Relaxed structures: amorphous As27Ge18Si15Te32.8Se7.2

A learned potential made each cell by melting and quenching, and set its density. DFT then relaxed only the atoms.

A cell of the glass (As22Ge15Se6Si12Te27), relaxed in r2SCAN-D3:
82
Lattice="13.5554 0 0 0 13.5554 0 0 0 13.5554" pbc="T T T"
Te 10.481 13.345 0.309
Si 12.321 11.647 0.837
Te 9.563 6.417 0.894
Te 4.524 12.984 1.13
Se 0.466 7.644 1.372
As 7.637 10.514 1.467
Te 5.194 4.067 1.68
Te 11.72 3.308 1.846
Ge 5.781 6.543 2.044
Te 0.703 12.31 2.341
Te 7.578 1.215 2.428
Te 11.156 10.082 2.45
As 9 12.504 2.362
Ge 10.173 5.113 3.027
As 1.936 4.551 3.083
Si 0.119 7.748 3.505
Te 3.886 7.967 3.462
Te 2.338 1.378 3.682
As 5.91 11.473 3.932
Ge 13.21 3.954 3.973
Ge 7.125 6.684 4.136
Si 12.829 11.157 4.06
As 8.098 4.384 4.262
Si 1.874 6.52 4.308
Ge 10.956 0.537 4.477
Si 6.77 0.078 4.557
Te 8.934 8.428 4.693
As 3.423 3.533 4.782
Te 11.933 6.226 4.754
As 3.589 11.272 4.854
Se 0.422 9.445 5.04
Si 3.284 13.536 5.53
As 5.147 7.056 5.628
Ge 7.328 10.281 5.619
Ge 8.826 0.153 5.787
Te 12.176 2.532 5.934
As 12.203 12.432 5.906
As 5.314 0.954 6.231
As 10.684 10.562 6.475
Se 1.791 6.268 6.578
As 1.943 3.815 6.772
Te 8.565 4.604 6.794
As 5.91 8.926 7.042
Si 4.336 10.716 7.038
As 8.638 11.684 7.189
Ge 8.561 2.051 7.44
Te 1.778 0.418 7.566
As 5.591 12.637 7.878
Ge 0.493 10.896 8.171
Te 10.852 1.281 8.566
Te 3.719 4.349 8.767
Te 2.825 9.728 8.786
Si 10.941 9.943 8.788
Se 12.863 8.731 8.941
Si 3.81 0.113 9.044
Te 8.94 8.444 9.048
Te 13.166 4.485 9.594
Te 7.419 1.94 9.764
Ge 4.842 2.16 9.755
Se 10.692 11.635 10.26
Si 11.63 2.66 10.532
Ge 1.759 3.058 10.495
As 6.933 9.467 10.506
Ge 13.107 12.019 10.467
Te 3.269 12.316 11.078
Ge 12.763 6.763 11.252
Te 5.721 5.726 11.567
As 7.53 11.649 11.602
Te 1.816 6.835 11.708
Te 13.068 0.924 11.756
Se 10.098 3.671 11.844
As 5.068 2.029 12.205
As 8.149 8.171 12.235
Te 13.553 10.468 12.557
As 1.887 4.411 12.655
As 3.118 0.704 12.875
Si 4.262 4.168 12.856
As 9.11 10.33 13.045
Ge 11.605 5.152 13.194
Te 4.246 9.436 13.248
Ge 6.05 7.601 13.368
Si 5.994 11.277 13.476

A cell of the glass (As22Ge14Se6Si12Te26), relaxed in r2SCAN-D3:
80
Lattice="13.4383 0 0 0 13.4383 0 0 0 13.4383" pbc="T T T"
Se 8.096 2.44 0.045
Ge 1.403 9.527 0.378
As 11.015 0.298 0.565
Ge 9.361 6.177 0.642
Te 10.431 8.611 0.649
Ge 1.687 4.585 0.849
As 3.754 8.925 0.776
As 4.252 11.348 0.923
Ge 13.193 1.301 1.315
As 6.5 11.385 2.019
As 0.747 12.501 1.999
Te 3.187 2.828 2.245
As 7.055 8.921 2.356
As 10.229 2.582 2.636
Te 12.731 5.919 2.61
Te 13.333 9.605 2.596
As 3.165 12.669 2.704
Si 9.288 4.82 2.767
Si 9.354 9.452 2.766
Te 6.783 5.067 3.004
As 12.641 2.906 3.194
Te 9.705 11.9 3.32
Te 3.294 6.641 3.81
As 3.424 10.73 4.182
Si 5.768 10.992 4.246
Si 3.546 4.194 4.33
Ge 10.624 6.098 4.252
Si 10.107 8.385 4.701
Te 12.837 0.378 4.84
Ge 0.862 6.369 4.843
As 6.376 8.744 4.769
Te 9.076 1.872 4.888
Ge 0.826 9.13 5.127
Te 5.851 3.635 5.225
As 1.59 3.81 5.673
Si 8.757 11.476 5.672
As 6.655 12.647 5.691
Se 3.425 0.677 5.765
Se 11.862 9.114 6.002
Si 1.3 1.429 6.101
As 8.38 9.161 6.155
Si 3.255 11.851 6.256
Te 11.325 4.867 6.423
Ge 11.024 1.414 6.741
Te 1.079 11.059 7.143
Ge 12.91 6.886 7.36
Te 10.169 12.367 7.506
Te 5.363 11.433 7.645
Ge 1.951 3.706 8.147
Se 0.901 1.539 8.35
Te 10.39 7.209 8.631
Te 4.47 3.948 8.69
Te 6.635 7.803 9.064
Te 8.821 3.23 9.168
Se 2.756 7.674 9.452
Te 0.174 4.917 9.681
As 7.919 10.102 9.701
As 6.866 0.671 10.027
Si 9.58 5.267 10.209
As 9.821 8.822 10.728
Se 3.591 10.993 10.703
Ge 4.734 7.145 10.821
Si 8.232 7.005 10.899
Si 1.719 6.444 11.024
Te 9.042 13.068 11.014
Ge 4.258 3.526 11.267
Ge 5.402 12.509 11.399
As 2.96 1.397 11.544
Ge 6.286 2.158 11.942
Si 4.544 9.288 11.947
As 10.03 1.829 12.162
Te 6.932 10.421 12.216
Te 10.998 4.993 12.365
Te 0.058 7.719 12.448
Te 12.119 11.931 12.379
As 3.31 5.445 12.517
Te 0.8 2.55 12.639
Te 6.958 6.369 12.957
As 1.22 11.932 13.068
As 4.686 0.684 13.177

A cell of the glass (As22Ge15Se6Si12Te27), relaxed in r2SCAN-D3:
82
Lattice="13.5554 0 0 0 13.5554 0 0 0 13.5554" pbc="T T T"
Si 12.858 4.697 0.113
Ge 6.368 12.342 0.561
As 3.846 12.846 0.559
Te 6.004 3.205 0.911
As 0.219 8.118 0.871
Te 11.611 2.89 1.35
Te 2.153 2.194 1.57
As 2.708 5.355 1.567
As 3.8 7.588 1.71
As 0.321 5.88 1.912
Si 0.902 11.415 2.069
Si 8.861 5.347 2.16
Se 7.551 7.223 2.471
Si 3.087 12.07 2.669
Te 12.576 13.006 2.757
Ge 0.02 2.037 2.9
As 0.327 9.31 3.038
Se 10.755 6.115 3.271
Te 9.923 10.138 3.334
Te 8.334 3.215 3.441
Si 2.627 8.67 3.481
Ge 5.65 3.072 3.681
As 4.345 10.303 3.675
Si 9.287 7.765 3.858
As 2.871 0.386 4.177
Te 7.007 13.036 4.439
Te 5.316 5.534 4.863
As 3.058 4.141 5.022
As 12.96 2.848 5.194
As 1.198 5.777 5.341
Ge 12.451 12.532 5.332
Si 4.729 13.156 5.527
Te 11.067 1.168 5.711
As 2.714 7.652 5.652
Ge 10.927 10.523 5.746
As 3.983 10.969 6.066
Te 8.679 7.813 6.328
Te 1.347 12.924 6.303
Te 12.02 8.342 6.693
Si 7.529 12.235 6.788
Ge 1.138 2.021 6.86
Te 1.091 9.28 6.922
As 8.91 5.308 7.009
Ge 6.533 4.313 7.14
As 9.786 12.017 7.389
As 4.852 0.991 7.468
Te 6.068 10.262 7.455
Ge 3.009 3.666 7.557
Te 0.855 5.328 7.898
As 7.226 0.617 8.127
Te 5.088 5.921 8.843
Te 13.22 1.488 9.013
Si 9.069 5.613 9.369
As 9.464 10.763 9.385
Ge 4.529 13.244 9.58
Te 12.032 10.956 9.87
Se 7.92 3.678 10.066
Te 11.449 5.371 10.096
As 6.912 12.546 10.09
Te 2.417 11.604 10.225
Te 3.344 1.976 10.628
Te 8.256 7.718 10.615
Ge 1.175 0.39 10.815
Si 6.151 4.886 10.88
Te 10.449 1.332 10.957
Se 2.921 7.158 11.577
Si 11.429 12.687 11.573
Se 0.756 4.138 11.965
Te 6.758 0.677 12.126
Ge 4.551 3.703 12.318
As 7.111 6.375 12.544
Te 6.061 10.256 12.455
Ge 11.012 5.873 12.629
Si 2.666 5.178 12.732
Ge 3.546 10.85 12.739
As 13.286 13.546 12.818
Ge 9.21 0.957 13.326
Te 11.43 8.392 13.253
As 8.908 4.765 13.355
Ge 2.58 8.602 13.443
Se 0.46 11.31 13.354
Te 9.889 11.823 13.354

A cell of the glass (As22Ge14Se6Si12Te26), relaxed in r2SCAN-D3:
80
Lattice="13.4383 0 0 0 13.4383 0 0 0 13.4383" pbc="T T T"
Si 2.315 3.206 0.197
Si 7.888 9.973 0.254
As 4.656 2.814 0.588
Ge 10.635 9.168 0.671
Te 7.663 1.15 0.832
Te 11.415 4.024 0.771
As 5.595 9.811 0.942
Ge 4.351 0.336 0.952
Ge 9.426 12.715 1.499
Te 12.736 7.588 1.897
As 1.062 2.788 2.168
As 5.641 12.068 2.195
Te 8.488 7.034 2.324
As 9.022 10.455 2.301
Te 2.129 0.401 2.372
Ge 10.783 5.877 2.564
Ge 13.174 12.004 2.669
Te 4.393 5.901 2.825
Se 2.205 10.261 2.932
Te 11.022 0.58 3.176
As 6.115 4.008 3.471
Ge 2.678 4.064 3.562
Si 4.18 11.067 3.742
Te 12.273 9.976 4.454
As 4.386 2.628 4.61
Te 5.359 9.028 4.741
Te 11.404 4.626 4.756
Ge 1.429 9.291 5.163
As 7.937 12.411 5.203
As 7.358 4.969 5.38
As 10.163 13.435 5.614
Te 1.612 5.208 5.662
As 4.078 12.399 5.708
Te 8.524 2.69 5.965
Te 0.425 13.435 5.962
As 6.598 0.968 6.058
Te 8.987 8.987 6.072
Si 11.892 11.872 6.062
Si 1.995 11.461 6.414
Si 3.736 4.016 6.458
Si 5.386 10.62 6.697
Te 5.529 5.674 7.07
Ge 11.357 5.654 7.202
As 7.654 11.246 7.381
Se 12.48 7.76 7.451
Te 13.086 3.779 7.917
Si 10.725 9.162 7.914
Te 3.11 2.246 8.129
Se 11.7 11.215 8.234
As 9.213 5.389 8.308
Se 3.057 7.899 8.299
Ge 7.998 7.624 8.35
Te 6.213 0.081 8.591
Si 4.213 9.879 8.632
Te 2.315 11.512 8.945
Se 9.601 8.853 9.838
Te 11.465 2.834 9.962
As 8.102 1.175 10.061
As 7.033 3.411 10.213
As 5.874 9.652 10.387
Ge 3.221 3.309 10.531
Ge 10.335 5.088 10.476
Si 3.33 7.361 10.519
As 5.687 7.175 10.579
As 1.917 5.44 10.765
Te 11.962 7.023 11.31
Ge 5.251 2.36 11.635
Te 1.38 1.876 11.753
Te 4.553 12.73 11.818
As 8.507 11.505 11.881
Si 7.129 0.061 12.021
Se 2.54 9.002 12.008
Te 8.585 4.12 12.168
Si 4.526 10.143 12.285
As 10.451 12.83 12.748
Te 5.685 6.839 13.142
Ge 8.407 7.498 13.062
As 2.114 5.564 13.218
Ge 13.073 5.839 13.33
Te 12.403 11.147 13.371

A cell of the glass (As22Ge15Se5Si13Te27), relaxed in r2SCAN-D3:
82
Lattice="13.5425 0 0 0 13.5425 0 0 0 13.5425" pbc="T T T"
Si 11.324 11.656 0.016
As 6.167 4.168 0.244
Te 9.624 4.667 0.787
Te 6.923 0.434 0.887
Ge 3.703 3.61 0.925
As 11.606 7.45 1.128
Te 2.9 12.118 1.052
Si 13.226 9.209 1.152
Te 0.583 1.487 1.617
As 9.534 8.729 1.611
As 12.583 11.32 2.048
Ge 12.766 3.784 2.067
Si 7.606 3.994 2.117
Te 1.926 8.428 2.146
Te 5.796 9.408 2.566
Si 7.823 1.774 2.833
Ge 3.424 10.487 2.957
Se 9.887 0.889 3.448
Te 10.454 10.425 3.367
Te 1.28 4.957 3.569
Se 6.873 5.55 3.63
Te 4.006 1.041 3.947
Se 11.073 6.332 4.035
Ge 11.52 2.651 4.123
Te 6.968 11.718 4.687
As 6.393 1.699 4.762
Ge 5.611 4.005 4.986
Si 13.12 6.305 5.01
Te 13.539 1.241 5.236
Ge 10.922 8.412 5.426
Te 2.775 10.806 5.485
Ge 4.646 12.56 5.485
Ge 3.099 4.329 5.591
Se 13.412 8.478 5.553
As 9.756 3.033 5.854
Te 3.198 6.89 6.052
Ge 12.777 4.964 6.978
Te 10.814 12.654 7.03
Ge 7.537 13.076 6.973
Si 0.135 2.763 7.239
Te 6.376 4.511 7.417
As 6.025 8.73 7.414
Te 10.212 5.078 7.468
Si 10.437 1.577 7.625
As 2.502 2.991 7.699
Se 5.056 13.395 7.667
Si 4.995 6.596 7.785
As 8.313 8.73 8.314
Ge 8.075 11.222 8.613
Te 3.023 11.507 8.765
As 12.372 1.822 9.019
Te 1.474 9.084 9.039
Te 8.356 1.687 9.08
Te 0.093 5.948 9.255
Ge 4.822 9.724 9.332
Si 2.297 4.614 9.467
As 10.114 12.238 9.553
As 11.374 10.181 9.911
As 4.225 6.016 9.951
As 11.742 3.838 10.292
Te 8.196 5.364 10.6
As 3.348 8.219 10.662
As 7.842 8.445 10.725
Te 5.153 1.831 10.866
Te 6.601 10.927 10.872
Ge 9.314 2.937 11.242
Te 0.804 12.855 11.489
Si 9.985 9.191 11.588
Si 1.886 3.691 11.673
Si 12.662 10.981 11.748
As 11.518 7.478 12.196
As 13.113 3.39 12.268
As 0.131 8.929 12.358
Ge 7.118 2.29 12.528
As 3.173 1.896 12.588
Si 13.082 1.106 12.848
Te 10.65 0.507 13.122
As 7.721 6.025 13.058
Te 2.316 5.589 13.267
Ge 2.772 9.755 13.319
Te 5.221 8.634 13.499
As 9.262 10.486 13.454

A cell of the glass (As22Ge15Se6Si12Te27), relaxed in r2SCAN-D3:
82
Lattice="13.5554 0 0 0 13.5554 0 0 0 13.5554" pbc="T T T"
Te 12.136 7.201 0.172
Te 4.146 12.238 0.291
Te 2.499 5.962 0.57
Te 13.145 2.909 0.791
Ge 2.351 3.41 0.807
Ge 7.215 7.046 0.838
Te 6.054 1.658 0.954
As 11.159 12.724 1.029
Ge 7.319 10.634 1.519
Te 0.591 10.209 1.631
Te 9.217 2.915 1.78
Te 10.069 10.409 1.881
Te 5.311 8.298 2.102
Si 2.502 11.803 2.115
Ge 7.086 13.058 2.2
Ge 9.609 0.433 2.506
As 3.987 2.364 2.476
Ge 11.13 6.35 2.472
Si 12.989 12.286 2.52
Ge 11.522 3.856 2.575
Ge 3.882 6.201 2.726
As 1.301 0.219 2.784
As 5.395 4.301 3.049
Te 8.657 6.841 2.994
As 3.886 10.806 3.751
As 12.258 7.675 4.182
Te 5.381 12.902 4.296
Te 0.492 5.801 4.414
As 2.534 7.412 4.388
Si 10.977 0.478 4.526
As 12.403 12.147 4.841
Te 12.088 2.733 4.95
As 0.954 13.42 5.257
Si 5.088 4.096 5.381
Ge 2.315 11.355 5.577
Ge 8.449 2.631 5.899
Te 8.936 13.372 5.933
Se 0.851 9.49 5.977
Se 6.009 2.168 6.091
Se 2.93 4.064 6.183
Si 3.423 6.31 6.3
Te 5.943 6.295 6.274
Si 11.055 7.455 6.274
Se 9.885 9.439 6.258
Te 9.447 5.552 6.835
Te 3.962 10.824 7.598
As 11.439 10.695 7.764
As 12.801 6.864 7.857
Si 2.07 9.167 7.908
Ge 9.944 12.598 8.231
Se 2.834 7.064 8.368
Te 12.356 2.487 8.49
Ge 11.289 5.031 8.607
Te 8.167 2.415 8.736
Te 3.221 1.043 8.85
As 0.203 11.999 8.857
Te 7.737 11.634 9.176
Si 10.294 1.182 9.318
Te 5.03 4.238 9.707
As 10.501 9.356 9.655
Si 0.714 9.838 9.67
As 12.597 8.119 9.978
Si 1.837 12.957 10.163
Te 7.771 7.112 10.454
Te 1.356 4.573 10.688
As 4.593 1.955 10.919
As 10.875 5.104 11.04
Te 3.564 11.182 11.08
As 9.017 3.479 11.164
As 12.703 3.347 11.298
Ge 5.301 6.293 11.474
As 2.011 9.254 11.508
Si 8.695 11.633 11.509
As 10.997 10.856 11.569
As 10.399 1.418 11.711
Ge 2.477 2.587 12.033
Te 0.847 0.531 12.176
Se 8.387 0.198 12.351
Si 8.11 8.365 12.578
As 6.994 10.431 12.608
Ge 10.353 9.038 13.152
Te 6.531 4.791 13.354
